Relaxed point defects in NHfSc3 (P3m1)

Each is one defect in a periodic cell, named by the atoms that it adds and removes. Nearby atoms may have rearranged, and its site needn't be the most stable one. Unless it was free, the lattice is the bulk crystal's, which may come from another functional.

One interstitial He atom (HeHf14N14Sc42, net moment 1.7 μB), relaxed in r2SCAN with the lattice free:
71
Lattice="1.6177 8.4057 0 -9.706 -11.2076 0 -3.2353 -16.8114 21.3311" pbc="T T T"
N -9.699 -11.211 0.028
N -8.082 -8.409 0.028
N -6.463 -5.607 0.017
N -4.846 -2.805 0.028
N -3.229 -0.004 0.017
N -1.61 2.798 0.017
N 0.007 5.6 0.018
Hf -8.082 -6.542 1.314
Hf -6.463 -3.747 1.33
Hf -3.228 -3.739 1.314
Hf -4.84 -0.934 1.33
Hf -1.61 -0.938 1.314
Hf -3.228 1.864 1.313
Hf 0.001 1.867 1.33
Sc -9.698 -13.081 3.942
Sc -8.081 -10.277 3.943
Sc -6.465 -7.474 3.939
Sc -4.844 -4.673 3.939
Sc -3.227 -1.87 3.942
Sc -1.611 0.928 3.939
Sc 0.005 3.732 3.942
Sc -9.699 -14.949 6.592
Sc -8.081 -12.146 6.589
Sc -6.463 -9.342 6.589
Sc -4.846 -6.541 6.591
Sc -3.23 -3.739 6.592
Sc -1.61 -0.937 6.592
Sc 0.006 1.864 6.589
Sc -9.699 -13.079 9.486
Sc -6.464 -13.079 9.484
Sc -8.081 -10.277 9.486
Sc -4.846 -10.277 9.486
Sc -6.464 -7.476 9.484
Sc -3.228 -7.476 9.484
Sc -1.611 -4.674 9.486
N -9.7 -16.817 10.675
N -8.082 -14.013 10.675
N -9.697 -11.211 10.675
N -6.465 -11.209 10.675
N -4.846 -8.41 10.675
N -3.228 -5.608 10.675
N -1.611 -2.806 10.679
Hf -9.699 -14.948 11.979
Hf -8.08 -12.148 11.983
Hf -4.847 -12.145 11.979
Hf -6.463 -9.341 11.983
Hf -3.228 -9.343 11.979
Hf -4.846 -6.541 11.971
Hf -1.614 -6.542 11.983
Sc -11.31 -21.495 14.591
Sc -9.699 -18.683 14.577
Sc -8.09 -15.874 14.594
Sc -6.453 -13.076 14.594
Sc -4.841 -10.267 14.591
Sc -3.231 -7.486 14.594
Sc -1.622 -4.675 14.591
Sc -9.704 -20.661 17.231
Sc -7.984 -17.698 17.231
Sc -1.703 -6.483 17.231
Sc -11.326 -23.379 17.257
Sc -6.464 -14.947 17.253
Sc -4.864 -12.124 17.257
Sc -3.201 -9.339 17.257
He -9.699 -18.683 17.898
Sc -11.312 -21.485 20.152
Sc -8.085 -21.483 20.15
Sc -9.699 -18.683 20.206
Sc -6.466 -18.679 20.152
Sc -8.082 -15.885 20.15
Sc -4.843 -15.879 20.15
Sc -3.23 -13.083 20.152
